Relaxed structures from a DFT study of interstitial C at the coincidence interface of IrAl(110) with Ta-terminated WC-type TaN(0001)

They can include metastable forms and reference structures, such as a clean host or a free molecule. Learned potentials proposed many of the starting structures, and made any amorphous part.

A slab (Al54CIr54N48Ta64), relaxed in r2SCAN with the first 50 atoms held:
221
Lattice="8.9807 4.2335 0 -8.9807 8.4671 0 0 0 34.85" pbc="T T F"
N -1.95 5.707 13.745
N 2.542 7.819 13.743
N -0.244 8.087 13.735
N -3.048 8.346 13.741
N 0.279 0.396 13.771
N 4.77 2.49 13.796
N 1.943 2.751 13.801
N -0.867 3.027 13.798
N 6.431 4.882 13.774
N 3.621 5.139 13.768
N 0.834 5.423 13.755
N -4.744 5.977 13.754
N 5.324 7.54 13.77
N -5.87 8.606 13.757
N 1.433 10.465 13.773
N -1.383 10.711 13.787
Ta 7.754 3.913 15.245
Ta 4.907 4.146 15.25
Ta 2.093 4.402 15.232
Ta -0.686 4.708 15.226
Ta -3.432 4.993 15.222
Ta 3.816 6.78 15.239
Ta 1.089 7.094 15.209
Ta -1.684 7.385 15.189
Ta -4.498 7.653 15.209
Ta -7.346 7.911 15.234
Ta 2.78 9.493 15.228
Ta -0.026 9.739 15.248
Ta 3.264 1.744 15.273
Ta 0.398 1.987 15.285
Ta 6.559 6.486 15.271
Ta -2.857 9.975 15.262
Ir -1.328 6.019 17.545
Ir 1.797 1.844 17.639
Al -2.725 3.888 17.629
Al 6.279 3.965 17.634
Ir 1.757 6.003 17.62
Ir -4.348 6.069 17.555
Al 3.213 8.14 17.605
Al -5.789 8.193 17.612
Al -2.82 8.19 17.594
Al 0.174 8.168 17.595
Ir -4.238 10.334 17.624
Ir -1.291 10.347 17.609
Ir 1.663 10.329 17.58
Al 0.239 12.428 17.623
Ir -1.173 1.817 17.67
Al 0.322 3.906 17.663
Al 3.326 3.947 17.651
Ir 4.801 6.023 17.682
C -4.78 5.982 5.23
Ta -3.454 4.98 6.444
Ta -4.588 7.63 6.448
Ta 2.705 9.481 6.444
Ta 3.277 1.835 6.515
Ta 0.487 2.058 6.513
Ta -2.315 2.317 6.513
Ta 7.785 3.92 6.509
Ta 4.966 4.208 6.511
Ta 2.164 4.459 6.507
Ta -0.631 4.706 6.508
Ta 3.846 6.845 6.516
Ta 1.012 7.079 6.506
Ta -1.79 7.357 6.513
Ta -7.376 7.888 6.518
Ta -0.12 9.739 6.511
Ta -2.892 10.028 6.508
N 0.293 0.392 7.98
N 4.776 2.528 7.986
N 1.971 2.783 7.989
N -0.83 3.036 7.985
N 6.464 4.896 7.986
N 3.654 5.17 7.979
N 0.845 5.422 7.983
N -1.95 5.689 7.981
N -4.767 5.951 7.973
N 5.339 7.527 7.985
N 2.522 7.794 7.98
N -0.29 8.066 7.97
N -3.079 8.349 7.982
N -5.896 8.615 7.987
N 1.395 10.455 7.983
N -1.403 10.72 7.987
Ta 3.282 1.803 9.418
Ta 0.476 2.063 9.421
Ta -2.331 2.328 9.418
Ta 7.772 3.917 9.419
Ta 4.965 4.186 9.418
Ta 2.158 4.447 9.415
Ta -0.649 4.707 9.411
Ta -3.453 4.974 9.396
Ta 3.842 6.829 9.41
Ta 1.035 7.092 9.405
Ta -1.773 7.357 9.403
Ta -4.576 7.626 9.397
Ta -7.381 7.886 9.413
Ta 2.719 9.475 9.396
Ta -0.087 9.741 9.411
Ta -2.894 10.007 9.414
N 0.285 0.393 10.878
N 4.774 2.513 10.879
N 1.964 2.773 10.879
N -0.841 3.036 10.879
N 6.456 4.889 10.88
N 3.649 5.154 10.875
N 0.844 5.419 10.867
N -1.961 5.685 10.861
N -4.763 5.954 10.854
N 5.336 7.538 10.87
N 2.532 7.806 10.862
N -0.272 8.072 10.86
N -3.08 8.338 10.86
N -5.886 8.6 10.868
N 1.413 10.453 10.865
N -1.396 10.718 10.872
Ta 3.279 1.799 12.336
Ta 0.465 2.061 12.341
Ta -2.342 2.326 12.334
Ta 7.767 3.916 12.338
Ta 4.955 4.176 12.338
Ta 2.148 4.439 12.329
Ta -0.654 4.707 12.321
Ta -3.454 4.978 12.313
Ta 3.838 6.827 12.321
Ta 1.04 7.096 12.309
Ta -1.76 7.364 12.303
Ta -4.567 7.629 12.31
Ta -7.379 7.891 12.328
Ta 2.728 9.482 12.313
Ta -0.077 9.747 12.322
Ta -2.888 10.007 12.329
Al -5.768 6.038 19.7
Al -2.776 6.035 19.68
Al 0.229 6.04 19.685
Al 3.242 6.046 19.731
Ir -1.275 8.158 19.735
Ir 1.72 8.159 19.737
Al -2.746 10.283 19.749
Al 0.231 10.278 19.723
Al 0.267 1.815 19.779
Al 3.255 1.817 19.77
Ir -1.245 3.923 19.771
Ir 1.762 3.918 19.798
Ir 4.756 3.924 19.818
Ir 7.74 3.936 19.812
Al 6.251 6.048 19.768
Ir -7.24 8.174 19.785
Ir -4.259 8.169 19.756
Ir 4.725 8.161 19.754
Ir -4.252 6.044 21.843
Ir -1.258 6.045 21.839
Ir -1.248 1.817 21.889
Ir 1.748 1.81 21.891
Al -2.753 3.933 21.869
Al 0.247 3.933 21.881
Al 3.246 3.929 21.896
Al 6.239 3.927 21.9
Ir 1.737 6.047 21.852
Ir 4.735 6.051 21.875
Al -5.743 8.156 21.88
Al -2.753 8.154 21.866
Al 0.237 8.155 21.856
Al 3.23 8.161 21.859
Ir -4.24 10.269 21.884
Ir -1.251 10.268 21.868
Ir 1.737 10.273 21.852
Al 0.248 12.392 21.893
Al 0.247 1.811 24.011
Al 3.242 1.807 24.011
Ir -1.253 3.932 23.967
Ir 1.742 3.93 23.974
Ir 4.737 3.926 23.98
Ir 7.731 3.923 23.98
Al -5.743 6.041 23.989
Al -2.751 6.043 23.984
Al 0.241 6.045 23.986
Al 3.235 6.047 23.995
Al 6.231 6.047 24.006
Ir -7.238 8.155 23.975
Ir -4.246 8.154 23.968
Ir -1.253 8.156 23.96
Ir 1.738 8.16 23.957
Ir 4.732 8.164 23.961
Al -2.747 10.272 24.006
Al 0.245 10.272 23.997
Ir -4.246 6.042 26.04
Ir -1.253 6.044 26.039
Ir 1.74 6.045 26.041
Ir 4.733 6.045 26.047
Ir -1.251 10.273 26.048
Ir 1.742 10.274 26.043
Ir -1.253 1.81 26.051
Ir 1.742 1.809 26.053
Al -2.751 3.928 26.14
Al 0.243 3.929 26.143
Al 3.238 3.927 26.148
Al -5.742 8.157 26.146
Al -2.749 8.157 26.141
Al 0.244 8.158 26.138
Al 3.237 8.16 26.137
Ir -4.244 10.274 26.053
Al 0.246 12.391 26.149
Al 6.232 3.926 26.151
Ir -1.254 3.927 28.125
Ir 1.74 3.927 28.127
Ir 4.734 3.926 28.13
Ir 7.73 3.925 28.131
Ir -7.238 8.157 28.129
Ir -4.244 8.156 28.127
Ir -1.252 8.157 28.124
Ir 1.742 8.159 28.122
Ir 4.734 8.159 28.123
Al -5.742 6.041 28.345
Al -2.749 6.042 28.342
Al 0.243 6.043 28.342
Al 3.236 6.043 28.345
Al 6.23 6.043 28.348
Al 0.246 10.274 28.348
Al 0.245 1.809 28.351
Al 3.239 1.808 28.351
Al -2.748 10.275 28.351

A slab (Al54CIr54N48Ta64), relaxed in r2SCAN with the first 50 atoms held:
221
Lattice="8.9807 4.2335 0 -8.9807 8.4671 0 0 0 34.85" pbc="T T F"
N -1.95 5.707 13.745
N 2.542 7.819 13.743
N -0.244 8.087 13.735
N -3.048 8.346 13.741
N 0.279 0.396 13.771
N 4.77 2.49 13.796
N 1.943 2.751 13.801
N -0.867 3.027 13.798
N 6.431 4.882 13.774
N 3.621 5.139 13.768
N 0.834 5.423 13.755
N -4.744 5.977 13.754
N 5.324 7.54 13.77
N -5.87 8.606 13.757
N 1.433 10.465 13.773
N -1.383 10.711 13.787
Ta 7.754 3.913 15.245
Ta 4.907 4.146 15.25
Ta 2.093 4.402 15.232
Ta -0.686 4.708 15.226
Ta -3.432 4.993 15.222
Ta 3.816 6.78 15.239
Ta 1.089 7.094 15.209
Ta -1.684 7.385 15.189
Ta -4.498 7.653 15.209
Ta -7.346 7.911 15.234
Ta 2.78 9.493 15.228
Ta -0.026 9.739 15.248
Ta 3.264 1.744 15.273
Ta 0.398 1.987 15.285
Ta 6.559 6.486 15.271
Ta -2.857 9.975 15.262
Ir -1.328 6.019 17.545
Ir 1.797 1.844 17.639
Al -2.725 3.888 17.629
Al 6.279 3.965 17.634
Ir 1.757 6.003 17.62
Ir -4.348 6.069 17.555
Al 3.213 8.14 17.605
Al -5.789 8.193 17.612
Al -2.82 8.19 17.594
Al 0.174 8.168 17.595
Ir -4.238 10.334 17.624
Ir -1.291 10.347 17.609
Ir 1.663 10.329 17.58
Al 0.239 12.428 17.623
Ir -1.173 1.817 17.67
Al 0.322 3.906 17.663
Al 3.326 3.947 17.651
Ir 4.801 6.023 17.682
C 2.517 7.832 5.231
Ta 3.843 6.831 6.447
Ta 1.021 7.099 6.444
Ta 2.71 9.481 6.447
Ta 3.282 1.828 6.51
Ta 0.479 2.079 6.509
Ta -2.315 2.325 6.513
Ta 7.784 3.913 6.513
Ta 4.981 4.17 6.515
Ta 2.162 4.464 6.519
Ta -0.672 4.697 6.509
Ta -3.475 4.974 6.516
Ta -1.803 7.356 6.507
Ta -4.576 7.646 6.505
Ta -7.388 7.922 6.512
Ta -0.079 9.74 6.514
Ta -2.879 10.007 6.506
N 0.287 0.403 7.989
N 4.78 2.516 7.985
N 1.969 2.789 7.98
N -0.84 3.041 7.988
N 6.466 4.89 7.987
N 3.654 5.145 7.987
N 0.837 5.411 7.982
N -1.975 5.683 7.971
N -4.763 5.966 7.982
N 5.346 7.54 7.985
N 2.53 7.803 7.973
N -0.289 8.074 7.98
N -3.086 8.339 7.982
N -5.888 8.615 7.983
N 1.402 10.467 7.985
N -1.39 10.713 7.977
Ta 3.282 1.807 9.417
Ta 0.474 2.067 9.42
Ta -2.334 2.326 9.418
Ta 7.774 3.917 9.419
Ta 4.966 4.181 9.419
Ta 2.156 4.447 9.414
Ta -0.651 4.709 9.411
Ta -3.458 4.974 9.408
Ta 3.842 6.825 9.399
Ta 1.034 7.092 9.393
Ta -1.77 7.358 9.404
Ta -4.577 7.626 9.408
Ta -7.382 7.89 9.414
Ta 2.721 9.478 9.397
Ta -0.083 9.74 9.409
Ta -2.89 10.005 9.414
N 0.283 0.396 10.878
N 4.775 2.51 10.877
N 1.964 2.774 10.879
N -0.843 3.036 10.877
N 6.457 4.889 10.881
N 3.649 5.154 10.874
N 0.842 5.42 10.866
N -1.962 5.686 10.864
N -4.765 5.955 10.862
N 5.333 7.535 10.87
N 2.533 7.804 10.855
N -0.269 8.072 10.857
N -3.078 8.339 10.861
N -5.887 8.602 10.871
N 1.414 10.455 10.865
N -1.395 10.716 10.873
Ta 3.279 1.8 12.336
Ta 0.464 2.062 12.341
Ta -2.343 2.326 12.334
Ta 7.767 3.916 12.338
Ta 4.955 4.176 12.337
Ta 2.148 4.439 12.328
Ta -0.653 4.707 12.321
Ta -3.454 4.978 12.316
Ta 3.838 6.826 12.318
Ta 1.041 7.096 12.305
Ta -1.76 7.364 12.303
Ta -4.567 7.629 12.314
Ta -7.38 7.892 12.329
Ta 2.727 9.481 12.313
Ta -0.076 9.747 12.321
Ta -2.887 10.007 12.329
Al -5.768 6.038 19.7
Al -2.776 6.035 19.68
Al 0.229 6.04 19.685
Al 3.242 6.046 19.731
Ir -1.275 8.158 19.735
Ir 1.72 8.159 19.737
Al -2.746 10.283 19.749
Al 0.231 10.278 19.724
Al 0.267 1.815 19.78
Al 3.255 1.817 19.77
Ir -1.245 3.923 19.772
Ir 1.762 3.918 19.798
Ir 4.756 3.924 19.818
Ir 7.74 3.936 19.812
Al 6.251 6.048 19.768
Ir -7.24 8.174 19.785
Ir -4.259 8.169 19.756
Ir 4.725 8.161 19.755
Ir -4.252 6.044 21.843
Ir -1.258 6.045 21.839
Ir -1.248 1.817 21.889
Ir 1.748 1.809 21.891
Al -2.753 3.933 21.869
Al 0.247 3.933 21.882
Al 3.246 3.929 21.896
Al 6.239 3.926 21.9
Ir 1.737 6.047 21.852
Ir 4.735 6.05 21.875
Al -5.743 8.156 21.88
Al -2.754 8.153 21.866
Al 0.237 8.155 21.856
Al 3.23 8.161 21.859
Ir -4.24 10.269 21.884
Ir -1.251 10.268 21.868
Ir 1.737 10.273 21.852
Al 0.248 12.392 21.893
Al 0.247 1.81 24.012
Al 3.242 1.807 24.012
Ir -1.253 3.931 23.968
Ir 1.742 3.93 23.974
Ir 4.737 3.926 23.981
Ir 7.731 3.923 23.98
Al -5.743 6.04 23.989
Al -2.751 6.043 23.985
Al 0.241 6.045 23.986
Al 3.235 6.046 23.995
Al 6.231 6.046 24.006
Ir -7.238 8.155 23.975
Ir -4.246 8.154 23.968
Ir -1.253 8.156 23.96
Ir 1.739 8.16 23.958
Ir 4.732 8.164 23.962
Al -2.747 10.271 24.006
Al 0.245 10.272 23.997
Ir -4.246 6.041 26.041
Ir -1.253 6.043 26.039
Ir 1.74 6.044 26.042
Ir 4.733 6.044 26.047
Ir -1.251 10.273 26.049
Ir 1.742 10.273 26.044
Ir -1.252 1.81 26.051
Ir 1.742 1.808 26.053
Al -2.75 3.928 26.14
Al 0.244 3.928 26.144
Al 3.238 3.927 26.148
Al -5.741 8.156 26.146
Al -2.748 8.156 26.141
Al 0.244 8.158 26.138
Al 3.237 8.16 26.137
Ir -4.244 10.273 26.053
Al 0.246 12.391 26.149
Al 6.233 3.925 26.151
Ir -1.254 3.926 28.125
Ir 1.74 3.926 28.128
Ir 4.734 3.925 28.13
Ir 7.73 3.924 28.131
Ir -7.238 8.156 28.13
Ir -4.244 8.156 28.127
Ir -1.251 8.157 28.124
Ir 1.742 8.158 28.122
Ir 4.734 8.159 28.123
Al -5.742 6.041 28.345
Al -2.749 6.041 28.342
Al 0.244 6.043 28.342
Al 3.236 6.043 28.345
Al 6.23 6.042 28.348
Al 0.246 10.273 28.348
Al 0.245 1.809 28.351
Al 3.239 1.808 28.351
Al -2.748 10.274 28.351

A slab (Al54CIr54N48Ta64), relaxed in r2SCAN with the first 50 atoms held:
221
Lattice="8.9807 4.2335 0 -8.9807 8.4671 0 0 0 34.85" pbc="T T F"
N -1.95 5.707 13.745
N 2.542 7.819 13.743
N -0.244 8.087 13.735
N -3.048 8.346 13.741
N 0.279 0.396 13.771
N 4.77 2.49 13.796
N 1.943 2.751 13.801
N -0.867 3.027 13.798
N 6.431 4.882 13.774
N 3.621 5.139 13.768
N 0.834 5.423 13.755
N -4.744 5.977 13.754
N 5.324 7.54 13.77
N -5.87 8.606 13.757
N 1.433 10.465 13.773
N -1.383 10.711 13.787
Ta 7.754 3.913 15.245
Ta 4.907 4.146 15.25
Ta 2.093 4.402 15.232
Ta -0.686 4.708 15.226
Ta -3.432 4.993 15.222
Ta 3.816 6.78 15.239
Ta 1.089 7.094 15.209
Ta -1.684 7.385 15.189
Ta -4.498 7.653 15.209
Ta -7.346 7.911 15.234
Ta 2.78 9.493 15.228
Ta -0.026 9.739 15.248
Ta 3.264 1.744 15.273
Ta 0.398 1.987 15.285
Ta 6.559 6.486 15.271
Ta -2.857 9.975 15.262
Ir -1.328 6.019 17.545
Ir 1.797 1.844 17.639
Al -2.725 3.888 17.629
Al 6.279 3.965 17.634
Ir 1.757 6.003 17.62
Ir -4.348 6.069 17.555
Al 3.213 8.14 17.605
Al -5.789 8.193 17.612
Al -2.82 8.19 17.594
Al 0.174 8.168 17.595
Ir -4.238 10.334 17.624
Ir -1.291 10.347 17.609
Ir 1.663 10.329 17.58
Al 0.239 12.428 17.623
Ir -1.173 1.817 17.67
Al 0.322 3.906 17.663
Al 3.326 3.947 17.651
Ir 4.801 6.023 17.682
Ta 3.279 1.808 6.509
Ta 0.472 2.071 6.51
Ta -2.334 2.334 6.508
Ta 7.769 3.925 6.51
Ta 4.963 4.188 6.51
Ta 2.157 4.451 6.507
Ta -0.649 4.716 6.504
Ta -3.456 4.981 6.502
Ta 3.841 6.833 6.505
Ta 1.035 7.098 6.501
Ta -1.772 7.364 6.5
Ta -4.579 7.629 6.502
Ta -7.386 7.894 6.507
Ta 2.719 9.481 6.502
Ta -0.088 9.747 6.503
Ta -2.895 10.011 6.506
N 0.283 0.398 7.984
N 4.774 2.515 7.984
N 1.967 2.778 7.985
N -0.839 3.042 7.984
N 6.457 4.895 7.986
N 3.651 5.159 7.983
N 0.846 5.423 7.979
N -1.96 5.689 7.976
N -4.766 5.955 7.976
N 5.336 7.54 7.98
N 2.531 7.806 7.977
N -0.275 8.072 7.975
N -3.082 8.338 7.976
N -5.89 8.602 7.981
N 1.408 10.454 7.978
N -1.399 10.719 7.981
Ta 3.28 1.801 9.416
Ta 0.473 2.064 9.418
Ta -2.334 2.328 9.415
Ta 7.771 3.918 9.416
Ta 4.963 4.18 9.416
Ta 2.157 4.444 9.413
Ta -0.648 4.709 9.409
Ta -3.453 4.975 9.406
Ta 3.842 6.826 9.409
Ta 1.038 7.092 9.403
Ta -1.768 7.358 9.401
Ta -4.575 7.624 9.405
Ta -7.383 7.888 9.412
Ta 2.722 9.475 9.405
Ta -0.084 9.741 9.408
Ta -2.892 10.005 9.412
N 0.283 0.394 10.876
N 4.774 2.51 10.876
N 1.964 2.772 10.877
N -0.843 3.036 10.876
N 6.455 4.889 10.878
N 3.649 5.152 10.874
N 0.844 5.419 10.866
N -1.959 5.687 10.861
N -4.762 5.955 10.861
N 5.335 7.536 10.87
N 2.534 7.805 10.862
N -0.269 8.073 10.857
N -3.077 8.337 10.859
N -5.888 8.599 10.868
N 1.413 10.454 10.865
N -1.396 10.717 10.871
Ta 3.279 1.799 12.335
Ta 0.464 2.061 12.34
Ta -2.342 2.325 12.334
Ta 7.767 3.916 12.336
Ta 4.955 4.175 12.337
Ta 2.148 4.439 12.328
Ta -0.653 4.707 12.321
Ta -3.453 4.978 12.316
Ta 3.838 6.826 12.322
Ta 1.041 7.096 12.309
Ta -1.759 7.364 12.303
Ta -4.567 7.629 12.313
Ta -7.38 7.891 12.328
Ta 2.728 9.482 12.316
Ta -0.077 9.747 12.321
Ta -2.888 10.007 12.328
Al -5.767 6.038 19.7
Al -2.775 6.034 19.681
Al 0.23 6.039 19.685
Al 3.243 6.046 19.732
Ir -1.273 8.157 19.734
Ir 1.722 8.159 19.739
Al -2.746 10.282 19.748
Al 0.232 10.278 19.723
Al 0.266 1.816 19.78
Al 3.255 1.816 19.769
Ir -1.245 3.923 19.773
Ir 1.763 3.918 19.802
Ir 4.754 3.924 19.82
Ir 7.738 3.936 19.81
Al 6.25 6.049 19.768
Ir -7.241 8.174 19.784
Ir -4.259 8.168 19.755
Ir 4.725 8.161 19.757
Ir -4.252 6.045 21.848
Ir -1.254 6.044 21.84
Ir -1.252 1.817 21.89
Ir 1.748 1.807 21.895
Al -2.754 3.934 21.871
Al 0.248 3.931 21.883
Al 3.246 3.927 21.9
Al 6.234 3.925 21.895
Ir 1.74 6.046 21.86
Ir 4.732 6.051 21.883
Al -5.743 8.155 21.872
Al -2.75 8.152 21.857
Al 0.243 8.155 21.851
Al 3.231 8.163 21.863
Ir -4.241 10.266 21.887
Ir -1.251 10.267 21.866
Ir 1.738 10.275 21.856
Al 0.246 12.392 21.885
Ir -1.245 8.155 23.95
Al 0.246 1.812 24.012
Al 3.244 1.805 24.022
Ir -1.253 3.931 23.968
Ir 1.747 3.915 23.988
Ir 4.736 3.912 23.993
Ir 7.723 3.923 23.969
Al -5.744 6.041 24.001
Al -2.749 6.04 23.985
Al 0.246 6.041 23.988
Al 3.235 6.046 24.004
Al 6.227 6.048 24.007
Ir -7.24 8.155 23.969
Ir -4.243 8.153 23.963
Ir 1.741 8.172 23.971
Ir 4.729 8.177 23.976
Al -2.747 10.27 24.003
Al 0.246 10.272 23.995
Ir -1.255 6.038 26.041
Ir 1.736 6.044 26.045
Ir -1.249 1.813 26.053
Ir 1.741 1.765 26.091
Al -2.753 3.928 26.136
Al 0.247 3.926 26.14
Al 6.24 3.927 26.146
Ir 4.738 6.044 26.05
Ir -4.243 6.082 26.079
Al -5.741 8.155 26.101
Al -2.703 8.152 26.092
Al 0.238 8.154 26.134
Al 3.233 8.154 26.145
Ir -4.233 10.23 26.091
Ir -1.251 10.272 26.051
Ir 1.731 10.315 26.082
Al 0.202 12.394 26.102
Al 3.243 3.932 26.156
Ir -1.253 3.926 28.124
Ir 1.727 3.94 28.129
Ir 4.773 3.94 28.131
Ir 7.767 3.931 28.132
Ir -1.288 8.15 28.125
Ir 1.705 8.143 28.123
Ir 4.747 8.143 28.125
Ir -7.192 8.156 28.227
Ir -4.289 8.155 28.224
Al 3.247 1.955 28.337
Al -5.75 5.895 28.326
Al 0.223 1.839 28.359
Al -2.727 6.011 28.35
Al 0.228 6.041 28.374
Al 3.236 6.042 28.352
Al 6.247 6.044 28.38
Al 0.213 10.243 28.363
Al -2.714 10.304 28.364
C -5.739 8.171 29.413

A slab (Al54CIr54N48Ta64), relaxed in r2SCAN with the first 50 atoms held:
221
Lattice="8.9807 4.2335 0 -8.9807 8.4671 0 0 0 34.85" pbc="T T F"
N -1.95 5.707 13.745
N 2.542 7.819 13.743
N -0.244 8.087 13.735
N -3.048 8.346 13.741
N 0.279 0.396 13.771
N 4.77 2.49 13.796
N 1.943 2.751 13.801
N -0.867 3.027 13.798
N 6.431 4.882 13.774
N 3.621 5.139 13.768
N 0.834 5.423 13.755
N -4.744 5.977 13.754
N 5.324 7.54 13.77
N -5.87 8.606 13.757
N 1.433 10.465 13.773
N -1.383 10.711 13.787
Ta 7.754 3.913 15.245
Ta 4.907 4.146 15.25
Ta 2.093 4.402 15.232
Ta -0.686 4.708 15.226
Ta -3.432 4.993 15.222
Ta 3.816 6.78 15.239
Ta 1.089 7.094 15.209
Ta -1.684 7.385 15.189
Ta -4.498 7.653 15.209
Ta -7.346 7.911 15.234
Ta 2.78 9.493 15.228
Ta -0.026 9.739 15.248
Ta 3.264 1.744 15.273
Ta 0.398 1.987 15.285
Ta 6.559 6.486 15.271
Ta -2.857 9.975 15.262
Ir -1.328 6.019 17.545
Ir 1.797 1.844 17.639
Al -2.725 3.888 17.629
Al 6.279 3.965 17.634
Ir 1.757 6.003 17.62
Ir -4.348 6.069 17.555
Al 3.213 8.14 17.605
Al -5.789 8.193 17.612
Al -2.82 8.19 17.594
Al 0.174 8.168 17.595
Ir -4.238 10.334 17.624
Ir -1.291 10.347 17.609
Ir 1.663 10.329 17.58
Al 0.239 12.428 17.623
Ir -1.173 1.817 17.67
Al 0.322 3.906 17.663
Al 3.326 3.947 17.651
Ir 4.801 6.023 17.682
Ta -2.362 9.517 4.838
N -4.115 9.643 5.441
Ta 3.276 1.793 6.516
Ta 0.456 2.045 6.524
Ta -2.345 2.3 6.504
Ta 7.764 3.82 6.543
Ta 4.946 4.116 6.543
Ta 2.164 4.433 6.516
Ta -0.649 4.708 6.505
Ta -3.449 5.01 6.501
Ta 3.833 6.83 6.506
Ta 1.042 7.1 6.493
Ta -1.768 7.394 6.524
Ta -4.477 7.728 6.483
Ta -7.405 7.88 6.529
Ta 2.731 9.51 6.495
Ta -0.144 9.76 6.553
N 0.279 0.398 7.991
C 4.703 2.57 7.99
N 1.923 2.796 7.989
N -0.851 3.034 7.977
N 6.454 4.897 7.991
N 3.651 5.178 7.974
N 0.843 5.427 7.973
N -1.961 5.657 7.982
N -4.757 5.952 7.959
N 5.335 7.534 7.969
N 2.532 7.811 7.965
N -0.271 8.08 7.999
N -3.09 8.255 8.04
N -5.896 8.6 7.983
N 1.435 10.465 7.993
N -1.322 10.759 8.057
Ta -2.889 10.006 9.317
Ta 3.273 1.811 9.403
Ta 0.464 2.066 9.423
Ta -2.338 2.327 9.415
Ta 7.774 3.92 9.43
Ta 4.955 4.182 9.411
Ta 2.149 4.45 9.415
Ta -0.652 4.707 9.411
Ta -3.454 4.967 9.405
Ta 3.84 6.831 9.409
Ta 1.038 7.095 9.405
Ta -1.772 7.347 9.411
Ta -4.573 7.618 9.404
Ta -7.376 7.891 9.423
Ta 2.73 9.479 9.405
Ta -0.073 9.749 9.423
N 0.286 0.398 10.887
N 4.777 2.507 10.866
N 1.958 2.78 10.886
N -0.846 3.038 10.88
N 6.457 4.893 10.896
N 3.641 5.157 10.882
N 0.84 5.422 10.867
N -1.961 5.682 10.866
N -4.761 5.952 10.864
N 5.333 7.535 10.871
N 2.533 7.807 10.864
N -0.268 8.072 10.868
N -3.08 8.335 10.855
N -5.884 8.595 10.881
N 1.419 10.456 10.874
N -1.397 10.72 10.872
Ta 3.281 1.8 12.329
Ta 0.465 2.063 12.342
Ta -2.343 2.324 12.335
Ta 7.767 3.916 12.338
Ta 4.954 4.173 12.333
Ta 2.147 4.439 12.329
Ta -0.654 4.707 12.322
Ta -3.453 4.977 12.317
Ta 3.837 6.825 12.322
Ta 1.04 7.097 12.31
Ta -1.761 7.365 12.302
Ta -4.564 7.629 12.31
Ta -7.377 7.893 12.331
Ta 2.729 9.482 12.318
Ta -0.077 9.748 12.322
Ta -2.889 10.007 12.306
Al -5.768 6.037 19.699
Al -2.776 6.035 19.68
Al 0.229 6.04 19.685
Al 3.242 6.046 19.731
Ir -1.275 8.157 19.735
Ir 1.72 8.158 19.738
Al -2.746 10.282 19.748
Al 0.231 10.277 19.723
Al 0.267 1.815 19.779
Al 3.255 1.817 19.769
Ir -1.245 3.923 19.772
Ir 1.762 3.918 19.798
Ir 4.756 3.924 19.818
Ir 7.74 3.936 19.812
Al 6.251 6.048 19.768
Ir -7.241 8.174 19.785
Ir -4.259 8.168 19.756
Ir 4.725 8.161 19.755
Ir -4.253 6.043 21.843
Ir -1.258 6.044 21.839
Ir -1.248 1.816 21.889
Ir 1.748 1.809 21.891
Al -2.753 3.932 21.869
Al 0.247 3.932 21.881
Al 3.246 3.929 21.896
Al 6.239 3.926 21.9
Ir 1.737 6.046 21.852
Ir 4.735 6.05 21.875
Al -5.743 8.155 21.88
Al -2.754 8.153 21.865
Al 0.237 8.155 21.856
Al 3.23 8.16 21.859
Ir -4.24 10.268 21.883
Ir -1.251 10.267 21.868
Ir 1.737 10.273 21.852
Al 0.248 12.391 21.893
Al 0.247 1.809 24.011
Al 3.241 1.806 24.011
Ir -1.253 3.93 23.967
Ir 1.742 3.929 23.974
Ir 4.737 3.925 23.98
Ir 7.731 3.922 23.98
Al -5.744 6.04 23.989
Al -2.751 6.042 23.984
Al 0.241 6.044 23.986
Al 3.235 6.045 23.995
Al 6.231 6.045 24.006
Ir -7.238 8.153 23.975
Ir -4.246 8.153 23.968
Ir -1.254 8.155 23.96
Ir 1.738 8.159 23.957
Ir 4.732 8.163 23.961
Al -2.747 10.271 24.006
Al 0.245 10.271 23.997
Ir -4.246 6.04 26.04
Ir -1.254 6.042 26.039
Ir 1.739 6.043 26.041
Ir 4.733 6.043 26.047
Ir -1.251 10.271 26.048
Ir 1.741 10.272 26.043
Ir -1.253 1.809 26.051
Ir 1.742 1.807 26.053
Al -2.751 3.926 26.139
Al 0.243 3.927 26.143
Al 3.238 3.926 26.148
Al -5.742 8.155 26.145
Al -2.749 8.155 26.141
Al 0.244 8.156 26.137
Al 3.237 8.158 26.137
Ir -4.245 10.272 26.053
Al 0.246 12.389 26.149
Al 6.232 3.924 26.15
Ir -1.254 3.925 28.124
Ir 1.739 3.925 28.127
Ir 4.734 3.924 28.13
Ir 7.729 3.923 28.13
Ir -7.238 8.155 28.129
Ir -4.245 8.154 28.127
Ir -1.252 8.155 28.123
Ir 1.741 8.157 28.122
Ir 4.733 8.157 28.123
Al -5.742 6.039 28.344
Al -2.749 6.04 28.341
Al 0.243 6.041 28.342
Al 3.236 6.041 28.345
Al 6.23 6.041 28.348
Al 0.245 10.272 28.348
Al 0.244 1.807 28.35
Al 3.239 1.806 28.351
Al -2.748 10.273 28.35
